Relaxed structures: Pm-3m SrTl(100) on Fm-3m LaSb(100)

5 cells of SrTl(100) on 4 of LaSb(100), with [02-1] along [011]; the film is strained by +2.5% and +2.5% in the plane and −2.3% along its normal. The learned potential PET-MAD placed the film on the substrate, for up to three pairs of terminations. DFT then relaxed up to 6 Å on each side of the interface, with the rest of the substrate held and the rest of the film rigid, and the same atoms of each slab alone.

The interface (16 La, 16 Sb, 15 Sr and 15 Tl atoms), relaxed in r2SCAN+rVV10:
62
Lattice="9.2471 0 0 0 9.2471 0 0 0 35.84" pbc="T T F"
Sb 4.62 0.015 6.89
Sb 9.243 0.015 6.89
Sb 4.62 4.638 6.89
Sb 9.243 4.638 6.89
La 2.312 2.329 7.051
La 6.935 2.329 7.051
La 2.312 6.953 7.051
La 6.935 6.953 7.051
La 0.005 0.013 10.179
La 4.628 0.013 10.179
Sb 2.307 2.323 10.209
Sb 6.931 2.323 10.209
La 0.005 4.637 10.179
La 4.628 4.637 10.179
Sb 2.307 6.946 10.209
Sb 6.931 6.946 10.209
La 2.321 2.298 13.393
Sb 4.646 4.634 13.423
Sb 9.239 4.629 13.419
La 2.317 6.963 13.405
Sb 4.642 0.002 13.493
Sb 9.241 0.011 13.498
La 6.932 2.299 13.507
La 6.951 6.963 13.513
Sb 2.339 2.346 16.525
La 0.01 4.541 16.591
La 4.619 4.697 16.604
Sb 2.296 6.898 16.564
La 0.08 0.004 16.806
La 4.573 0.009 16.793
Sb 6.974 6.931 16.942
Sb 6.915 2.324 16.95
Tl 6.952 0.043 19.296
Tl 1.893 1.711 19.34
Tl 9.142 6.125 19.423
Tl 2.846 7.663 19.352
Tl 4.838 3.259 19.5
Sr 8.023 2.902 20.696
Sr 5.955 6.433 20.669
Sr 2.336 4.681 21.136
Sr 4.247 0.7 21.419
Sr 0.45 8.639 21.414
Tl 5.259 3.733 22.936
Tl 8.689 5.608 22.945
Tl 6.974 0.043 23.209
Tl 1.421 2.006 23.25
Tl 3.278 7.321 23.237
Sr 4.199 0.968 25.02
Sr 7.898 2.817 25.02
Sr 2.35 4.667 25.02
Sr 6.049 6.516 25.02
Sr 0.5 8.366 25.02
Tl 6.973 0.044 27.111
Tl 1.425 1.893 27.111
Tl 5.124 3.743 27.111
Tl 8.822 5.592 27.111
Tl 3.274 7.442 27.111
Sr 4.197 0.965 28.886
Sr 7.896 2.814 28.886
Sr 2.348 4.663 28.886
Sr 6.047 6.513 28.886
Sr 0.498 8.362 28.886

The strained slab of Pm-3m SrTl(100) alone (15 Sr and 15 Tl atoms), relaxed in r2SCAN+rVV10:
30
Lattice="9.2471 0 0 0 9.2471 0 0 0 23.04" pbc="T T F"
Tl 8.625 5.43 6.632
Tl 1.9 1.922 6.792
Tl 3.337 7.973 6.8
Tl 6.537 0.04 6.869
Tl 5.241 3.392 6.882
Sr 2.351 4.782 8.611
Sr 0.422 8.362 8.59
Sr 8.006 2.768 8.716
Sr 6.007 6.456 8.688
Sr 4.201 1.007 9.031
Tl 8.828 5.614 10.585
Tl 3.223 7.407 10.639
Tl 7.032 9.244 10.643
Tl 1.389 1.91 10.655
Tl 5.138 3.81 10.654
Sr 4.196 0.972 12.587
Sr 7.895 2.821 12.587
Sr 2.346 4.671 12.587
Sr 6.045 6.52 12.587
Sr 0.497 8.37 12.587
Tl 6.97 0.048 14.678
Tl 1.421 1.898 14.678
Tl 5.12 3.747 14.678
Tl 8.819 5.596 14.678
Tl 3.271 7.446 14.678
Sr 4.194 0.969 16.453
Sr 7.893 2.818 16.453
Sr 2.344 4.668 16.453
Sr 6.043 6.517 16.453
Sr 0.495 8.366 16.453

The interface (16 La, 16 Sb, 15 Sr and 15 Tl atoms), relaxed in r2SCAN+rVV10:
62
Lattice="9.2471 0 0 0 9.2471 0 0 0 35.84" pbc="T T F"
Sb 4.62 0.015 6.597
Sb 9.243 0.015 6.597
Sb 4.62 4.638 6.597
Sb 9.243 4.638 6.597
La 2.312 2.329 6.758
La 6.935 2.329 6.758
La 2.312 6.953 6.758
La 6.935 6.953 6.758
La 0.005 0.013 9.886
La 4.628 0.013 9.886
Sb 2.307 2.323 9.916
Sb 6.931 2.323 9.916
La 0.005 4.637 9.886
La 4.628 4.637 9.886
Sb 2.307 6.946 9.916
Sb 6.931 6.946 9.916
Sb 9.23 0.008 13.149
La 6.931 2.313 13.135
La 2.307 6.935 13.109
Sb 4.627 0.012 13.15
La 2.307 2.312 13.168
Sb 4.63 4.615 13.152
Sb 9.234 4.612 13.151
La 6.931 6.935 13.168
La 4.562 0.001 16.259
La 0.043 4.604 16.261
La 4.624 4.667 16.263
La 9.228 9.186 16.257
Sb 2.302 6.927 16.363
Sb 2.3 2.302 16.642
Sb 6.927 6.924 16.643
Sb 6.924 2.3 17.173
Sr 0.452 1.607 19.614
Sr 4.119 2.96 19.613
Sr 7.586 5.067 19.613
Sr 2.281 6.906 19.598
Sr 6.234 8.735 19.614
Tl 4.956 5.942 21.447
Tl 3.246 0.33 21.452
Tl 1.324 4.23 21.453
Tl 8.855 7.861 21.459
Tl 6.905 2.274 21.712
Sr 0.48 1.354 23.441
Sr 4.087 3.202 23.442
Sr 7.829 5.095 23.442
Sr 5.981 8.703 23.442
Sr 2.284 6.901 23.485
Tl 3.208 0.428 25.365
Tl 6.907 2.277 25.365
Tl 1.358 4.127 25.365
Tl 5.057 5.976 25.365
Tl 8.756 7.826 25.365
Sr 0.433 1.349 27.287
Sr 4.132 3.199 27.287
Sr 7.831 5.048 27.287
Sr 2.282 6.898 27.287
Sr 5.981 8.747 27.287
Tl 3.208 0.42 29.146
Tl 6.907 2.269 29.146
Tl 1.359 4.119 29.146
Tl 5.058 5.968 29.146
Tl 8.757 7.817 29.146

The strained slab of Pm-3m SrTl(100) alone (15 Sr and 15 Tl atoms), relaxed in r2SCAN+rVV10:
30
Lattice="9.2471 0 0 0 9.2471 0 0 0 23.04" pbc="T T F"
Sr 0.422 1.345 6.806
Sr 4.122 3.195 6.805
Sr 7.821 5.043 6.806
Sr 2.272 6.894 6.808
Sr 5.971 8.742 6.806
Tl 3.198 0.422 8.594
Tl 6.895 2.27 8.596
Tl 1.349 4.118 8.594
Tl 5.047 5.968 8.595
Tl 8.745 7.819 8.593
Sr 0.423 1.344 10.64
Sr 4.121 3.195 10.64
Sr 7.822 5.044 10.64
Sr 2.272 6.894 10.64
Sr 5.971 8.742 10.64
Tl 3.198 0.421 12.586
Tl 6.896 2.271 12.586
Tl 1.348 4.12 12.586
Tl 5.047 5.97 12.586
Tl 8.746 7.819 12.586
Sr 0.423 1.343 14.508
Sr 4.122 3.192 14.508
Sr 7.82 5.041 14.508
Sr 2.272 6.891 14.508
Sr 5.971 8.74 14.508
Tl 3.198 0.413 16.368
Tl 6.897 2.263 16.368
Tl 1.349 4.112 16.368
Tl 5.048 5.961 16.368
Tl 8.746 7.811 16.368
